Relaxed structures from a DFT study of the reaction Ge2H6(g) + Cl* → GeH3* + GeH3Cl(g) (exchange with a surface group; the two bonds swap partners) at a surface Ge atom next to Ge on Cl-covered Si(001)-2×1

They can include metastable forms and reference structures, such as a clean host or a free molecule. Learned potentials proposed many of the starting structures, and made any amorphous part.

A slab (Cl16Ge4H38Si110), relaxed in r2SCAN+rVV10 with the first 64 atoms held:
168
Lattice="15.3748 0 0 0 15.3748 0 0 0 27.5" pbc="T T F"
H 1.922 0.789 6
H 5.766 0.789 6
H 9.609 0.789 6
H 13.453 0.789 6
H 1.922 3.055 6
H 5.766 3.055 6
H 9.609 3.055 6
H 13.453 3.055 6
H 1.922 4.633 6
H 5.766 4.633 6
H 9.609 4.633 6
H 13.453 4.633 6
H 1.922 6.899 6
H 5.766 6.899 6
H 9.609 6.899 6
H 13.453 6.899 6
H 1.922 8.476 6
H 5.766 8.476 6
H 9.609 8.476 6
H 13.453 8.476 6
H 1.922 10.742 6
H 5.766 10.742 6
H 9.609 10.742 6
H 13.453 10.742 6
H 1.922 12.32 6
H 5.766 12.32 6
H 9.609 12.32 6
H 13.453 12.32 6
H 1.922 14.586 6
H 5.766 14.586 6
H 9.609 14.586 6
H 13.453 14.586 6
Si 1.922 1.922 6.968
Si 5.766 1.922 6.968
Si 9.609 1.922 6.968
Si 13.453 1.922 6.968
Si 1.922 5.766 6.968
Si 5.766 5.766 6.968
Si 9.609 5.766 6.968
Si 13.453 5.766 6.968
Si 1.922 9.609 6.968
Si 5.766 9.609 6.968
Si 9.609 9.609 6.968
Si 13.453 9.609 6.968
Si 1.922 13.453 6.968
Si 5.766 13.453 6.968
Si 9.609 13.453 6.968
Si 13.453 13.453 6.968
Si 0 1.922 8.327
Si 3.844 1.922 8.327
Si 7.687 1.922 8.327
Si 11.531 1.922 8.327
Si 0 5.766 8.327
Si 3.844 5.766 8.327
Si 7.687 5.766 8.327
Si 11.531 5.766 8.327
Si 0 9.609 8.327
Si 3.844 9.609 8.327
Si 7.687 9.609 8.327
Si 11.531 9.609 8.327
Si 0 13.453 8.327
Si 3.844 13.453 8.327
Si 7.687 13.453 8.327
Si 11.531 13.453 8.327
Si 3.873 0 9.684
Si 7.656 0 9.684
Si 11.563 0 9.683
Si 15.345 0 9.684
Si 3.872 3.842 9.682
Si 7.657 3.843 9.684
Si 11.562 3.843 9.684
Si 15.346 3.843 9.682
Si 3.875 7.687 9.685
Si 7.66 7.687 9.688
Si 11.559 7.687 9.688
Si 15.343 7.687 9.686
Si 3.872 11.532 9.682
Si 7.657 11.531 9.684
Si 11.562 11.532 9.683
Si 15.346 11.532 9.682
Si 1.922 0 10.965
Si 9.61 -0.001 10.961
Si 1.922 3.843 10.965
Si 9.61 3.843 10.964
Si 1.922 7.687 10.965
Si 9.61 7.687 10.976
Si 1.922 11.532 10.965
Si 9.61 11.532 10.964
Si 5.764 -0.001 11.118
Si 13.454 0 11.119
Si 5.762 3.839 11.113
Si 13.456 3.84 11.115
Si 5.767 7.688 11.121
Si 13.45 7.687 11.123
Si 5.762 11.536 11.114
Si 13.456 11.535 11.115
Si 1.923 1.922 12.288
Si 9.611 1.919 12.283
Si 1.922 5.765 12.287
Si 9.61 5.759 12.296
Si 1.922 9.61 12.287
Si 9.611 9.616 12.295
Si 1.922 13.453 12.288
Si 9.609 13.454 12.286
Si 5.762 1.92 12.514
Si 13.455 1.921 12.517
Si 5.756 5.758 12.51
Si 13.459 5.758 12.514
Si 5.757 9.617 12.511
Si 13.46 9.616 12.513
Si 5.764 13.454 12.516
Si 13.455 13.454 12.516
Si 0.094 1.922 13.77
Si 3.751 1.923 13.77
Si 7.78 1.912 13.759
Si 11.438 1.915 13.766
Si 7.765 5.722 13.76
Si 11.45 5.722 13.767
Si 0.095 5.763 13.77
Si 3.748 5.764 13.77
Si 0.095 9.61 13.769
Si 3.749 9.61 13.771
Si 7.767 9.655 13.759
Si 11.451 9.652 13.766
Si 0.094 13.453 13.769
Si 3.75 13.453 13.769
Si 7.779 13.46 13.765
Si 11.439 13.46 13.766
Si 0.713 0 14.983
Si 3.132 0 14.983
Si 8.399 0.001 14.98
Si 10.818 0 14.981
Si 0.714 3.843 14.986
Si 3.134 3.843 14.988
Si 8.396 3.82 14.983
Si 10.815 3.821 14.994
Si 0.711 7.687 14.982
Si 3.13 7.687 14.984
Ge 8.354 7.689 14.99
Ge 10.857 7.687 15.003
Si 0.712 11.532 14.984
Si 3.132 11.532 14.984
Si 8.399 11.553 14.992
Si 10.819 11.553 14.993
Cl 0.008 -0.001 16.916
Cl 3.836 0.003 16.917
Cl 7.693 0.001 16.912
Cl 11.523 0 16.914
Cl 0.006 3.843 16.918
Cl 7.671 3.809 16.908
Cl 11.513 3.828 16.927
Cl 3.844 3.851 16.919
Cl 0.013 7.687 16.916
Cl 3.82 7.683 16.92
Cl 0.007 11.531 16.917
Cl 3.836 11.532 16.917
Cl 7.693 11.542 16.922
Cl 11.524 11.546 16.924
Cl 7.583 7.698 17.009
Cl 11.584 7.687 17.037
H 9.55 5.573 18.914
H 5.73 5.961 18.893
H 6.417 3.804 19.883
Ge 6.486 5.32 20.051
Ge 8.771 6.056 20.129
H 8.834 7.578 20.185
H 9.432 5.498 21.387
H 5.779 5.685 21.353

A slab (Cl16Ge4H38Si110), relaxed in r2SCAN+rVV10 with the first 64 atoms held:
168
Lattice="15.3748 0 0 0 15.3748 0 0 0 27.5" pbc="T T F"
H 1.922 0.789 6
H 5.766 0.789 6
H 9.609 0.789 6
H 13.453 0.789 6
H 1.922 3.055 6
H 5.766 3.055 6
H 9.609 3.055 6
H 13.453 3.055 6
H 1.922 4.633 6
H 5.766 4.633 6
H 9.609 4.633 6
H 13.453 4.633 6
H 1.922 6.899 6
H 5.766 6.899 6
H 9.609 6.899 6
H 13.453 6.899 6
H 1.922 8.476 6
H 5.766 8.476 6
H 9.609 8.476 6
H 13.453 8.476 6
H 1.922 10.742 6
H 5.766 10.742 6
H 9.609 10.742 6
H 13.453 10.742 6
H 1.922 12.32 6
H 5.766 12.32 6
H 9.609 12.32 6
H 13.453 12.32 6
H 1.922 14.586 6
H 5.766 14.586 6
H 9.609 14.586 6
H 13.453 14.586 6
Si 1.922 1.922 6.968
Si 5.766 1.922 6.968
Si 9.609 1.922 6.968
Si 13.453 1.922 6.968
Si 1.922 5.766 6.968
Si 5.766 5.766 6.968
Si 9.609 5.766 6.968
Si 13.453 5.766 6.968
Si 1.922 9.609 6.968
Si 5.766 9.609 6.968
Si 9.609 9.609 6.968
Si 13.453 9.609 6.968
Si 1.922 13.453 6.968
Si 5.766 13.453 6.968
Si 9.609 13.453 6.968
Si 13.453 13.453 6.968
Si 0 1.922 8.327
Si 3.844 1.922 8.327
Si 7.687 1.922 8.327
Si 11.531 1.922 8.327
Si 0 5.766 8.327
Si 3.844 5.766 8.327
Si 7.687 5.766 8.327
Si 11.531 5.766 8.327
Si 0 9.609 8.327
Si 3.844 9.609 8.327
Si 7.687 9.609 8.327
Si 11.531 9.609 8.327
Si 0 13.453 8.327
Si 3.844 13.453 8.327
Si 7.687 13.453 8.327
Si 11.531 13.453 8.327
Si 3.874 0 9.684
Si 7.656 0 9.684
Si 11.562 0 9.685
Si 15.344 0 9.684
Si 3.871 3.842 9.682
Si 7.657 3.843 9.683
Si 11.563 3.843 9.683
Si 15.346 3.843 9.682
Si 3.875 7.687 9.685
Si 7.66 7.687 9.687
Si 11.56 7.687 9.687
Si 15.343 7.687 9.686
Si 3.871 11.533 9.681
Si 7.657 11.532 9.683
Si 11.563 11.532 9.683
Si 15.346 11.532 9.682
Si 1.922 0 10.965
Si 9.609 0 10.965
Si 1.922 3.843 10.965
Si 9.61 3.841 10.962
Si 1.922 7.687 10.966
Si 9.611 7.688 10.974
Si 1.922 11.531 10.965
Si 9.611 11.534 10.962
Si 5.765 0 11.119
Si 13.453 0 11.119
Si 5.761 3.838 11.113
Si 13.456 3.839 11.115
Si 5.767 7.688 11.12
Si 13.451 7.687 11.122
Si 5.761 11.537 11.113
Si 13.456 11.535 11.115
Si 1.922 1.922 12.288
Si 9.608 1.922 12.289
Si 1.923 5.765 12.288
Si 9.612 5.758 12.291
Si 1.923 9.609 12.288
Si 9.613 9.618 12.291
Si 1.922 13.453 12.288
Si 9.609 13.454 12.288
Si 5.764 1.921 12.517
Si 13.454 1.921 12.518
Si 5.755 5.757 12.508
Si 13.46 5.758 12.513
Si 5.755 9.618 12.508
Si 13.46 9.616 12.513
Si 5.764 13.454 12.517
Si 13.454 13.454 12.517
Si 7.768 9.659 13.75
Si 0.094 1.922 13.769
Si 3.75 1.922 13.769
Si 7.778 1.917 13.769
Si 11.439 1.916 13.768
Si 7.767 5.717 13.751
Si 11.45 5.722 13.764
Si 0.095 5.764 13.769
Si 3.749 5.765 13.772
Si 0.096 9.61 13.77
Si 3.749 9.609 13.772
Si 11.451 9.653 13.764
Si 0.094 13.452 13.769
Si 3.75 13.453 13.77
Si 7.779 13.459 13.769
Si 11.439 13.46 13.768
Si 0.712 0 14.982
Si 3.131 0 14.983
Si 8.399 0 14.982
Si 10.818 0 14.982
Si 0.713 3.843 14.984
Si 3.132 3.843 14.985
Si 8.398 3.826 14.994
Si 10.817 3.824 14.995
Si 0.712 7.687 14.983
Si 3.131 7.687 14.988
Ge 8.353 7.689 14.97
Ge 10.856 7.688 14.999
Si 0.713 11.531 14.985
Si 3.133 11.531 14.986
Si 8.399 11.55 14.993
Si 10.818 11.552 14.994
Cl 0.007 -0.001 16.916
Cl 3.836 0 16.916
Cl 7.695 0 16.916
Cl 11.523 0 16.916
Cl 0.006 3.843 16.917
Cl 3.838 3.845 16.917
Cl 11.519 3.837 16.926
Cl 7.695 3.852 16.926
Cl 0.011 7.687 16.915
Cl 3.817 7.688 16.926
Cl 0.008 11.53 16.918
Cl 3.84 11.528 16.918
Cl 7.694 11.525 16.924
Cl 11.521 11.541 16.925
Cl 7.542 7.696 16.973
Cl 11.578 7.688 17.034
H 9.317 6.232 19.46
H 5.842 6.524 19.62
H 9.555 8.688 19.663
H 6.084 8.979 19.66
Ge 8.916 7.451 20.282
Ge 6.519 7.685 20.342
H 9.457 7.283 21.699
H 6.017 7.71 21.782

A slab (Cl15Ge3H35Si110), relaxed in r2SCAN+rVV10 with the first 64 atoms held:
163
Lattice="15.3748 0 0 0 15.3748 0 0 0 27.5" pbc="T T F"
H 1.922 0.789 6
H 5.766 0.789 6
H 9.609 0.789 6
H 13.453 0.789 6
H 1.922 3.055 6
H 5.766 3.055 6
H 9.609 3.055 6
H 13.453 3.055 6
H 1.922 4.633 6
H 5.766 4.633 6
H 9.609 4.633 6
H 13.453 4.633 6
H 1.922 6.899 6
H 5.766 6.899 6
H 9.609 6.899 6
H 13.453 6.899 6
H 1.922 8.476 6
H 5.766 8.476 6
H 9.609 8.476 6
H 13.453 8.476 6
H 1.922 10.742 6
H 5.766 10.742 6
H 9.609 10.742 6
H 13.453 10.742 6
H 1.922 12.32 6
H 5.766 12.32 6
H 9.609 12.32 6
H 13.453 12.32 6
H 1.922 14.586 6
H 5.766 14.586 6
H 9.609 14.586 6
H 13.453 14.586 6
Si 1.922 1.922 6.968
Si 5.766 1.922 6.968
Si 9.609 1.922 6.968
Si 13.453 1.922 6.968
Si 1.922 5.766 6.968
Si 5.766 5.766 6.968
Si 9.609 5.766 6.968
Si 13.453 5.766 6.968
Si 1.922 9.609 6.968
Si 5.766 9.609 6.968
Si 9.609 9.609 6.968
Si 13.453 9.609 6.968
Si 1.922 13.453 6.968
Si 5.766 13.453 6.968
Si 9.609 13.453 6.968
Si 13.453 13.453 6.968
Si 0 1.922 8.327
Si 3.844 1.922 8.327
Si 7.687 1.922 8.327
Si 11.531 1.922 8.327
Si 0 5.766 8.327
Si 3.844 5.766 8.327
Si 7.687 5.766 8.327
Si 11.531 5.766 8.327
Si 0 9.609 8.327
Si 3.844 9.609 8.327
Si 7.687 9.609 8.327
Si 11.531 9.609 8.327
Si 0 13.453 8.327
Si 3.844 13.453 8.327
Si 7.687 13.453 8.327
Si 11.531 13.453 8.327
Si 3.872 0 9.682
Si 7.656 0 9.683
Si 11.563 0 9.682
Si 15.344 0 9.684
Si 3.876 3.844 9.684
Si 7.657 3.843 9.683
Si 11.561 3.843 9.683
Si 15.347 3.842 9.682
Si 3.876 7.688 9.686
Si 7.66 7.687 9.688
Si 11.557 7.688 9.687
Si 15.342 7.687 9.685
Si 3.876 11.53 9.685
Si 7.656 11.532 9.683
Si 11.558 11.531 9.685
Si 15.345 11.533 9.681
Si 1.921 0.001 10.964
Si 9.611 -0.001 10.959
Si 1.923 3.844 10.964
Si 9.609 3.844 10.963
Si 1.922 7.688 10.963
Si 9.609 7.688 10.978
Si 1.922 11.533 10.962
Si 9.604 11.528 10.967
Si 5.763 0 11.115
Si 13.453 0 11.119
Si 5.767 3.846 11.12
Si 13.456 3.839 11.112
Si 5.768 7.687 11.124
Si 13.448 7.688 11.12
Si 5.768 11.529 11.121
Si 13.455 11.536 11.112
Si 1.922 1.923 12.287
Si 9.612 1.92 12.281
Si 1.922 5.766 12.286
Si 9.605 5.759 12.293
Si 1.918 9.611 12.284
Si 9.597 9.613 12.302
Si 1.921 13.454 12.287
Si 9.61 13.455 12.282
Si 5.761 1.92 12.512
Si 13.452 1.922 12.515
Si 5.773 5.765 12.523
Si 13.456 5.757 12.508
Si 5.775 9.609 12.527
Si 13.456 9.618 12.508
Si 5.763 13.454 12.513
Si 13.452 13.454 12.515
Si 0.092 1.922 13.766
Si 3.75 1.923 13.769
Si 7.779 1.911 13.754
Si 11.437 1.917 13.767
Si 11.446 5.722 13.755
Si 0.091 5.764 13.765
Si 3.753 5.765 13.767
Si 7.785 5.764 13.782
Si 0.089 9.612 13.766
Si 3.75 9.613 13.761
Si 7.779 9.605 13.802
Si 11.445 9.654 13.753
Si 0.092 13.453 13.767
Si 3.75 13.453 13.768
Si 7.779 13.46 13.758
Si 11.437 13.459 13.766
Si 0.711 0.001 14.981
Si 3.13 0 14.98
Si 8.4 0 14.975
Si 10.818 0.001 14.978
Si 0.708 3.844 14.98
Si 3.128 3.846 14.981
Si 8.387 3.827 14.965
Si 10.807 3.827 14.988
Si 0.704 7.688 14.977
Si 3.12 7.692 14.965
Ge 10.83 7.69 14.969
Si 0.709 11.532 14.982
Si 3.129 11.531 14.98
Si 8.392 11.546 14.976
Si 10.813 11.55 14.989
Ge 8.333 7.676 15.13
Cl 0.007 0.002 16.916
Cl 7.693 0.002 16.909
Cl 11.521 0.004 16.914
Cl -0.001 3.843 16.913
Cl 7.644 3.81 16.892
Cl 11.491 3.845 16.93
Cl 3.826 3.856 16.92
Cl 0.039 7.686 16.922
Cl 3.794 7.714 16.915
Cl 0.007 11.532 16.917
Cl 3.833 11.524 16.916
Cl 11.504 11.543 16.926
Cl 7.673 11.574 16.91
Cl 3.834 15.373 16.915
Cl 11.687 7.711 16.969
Ge 7.921 7.513 17.519
H 6.486 7.091 17.775
H 8.895 6.457 18.013
H 8.228 8.864 18.142
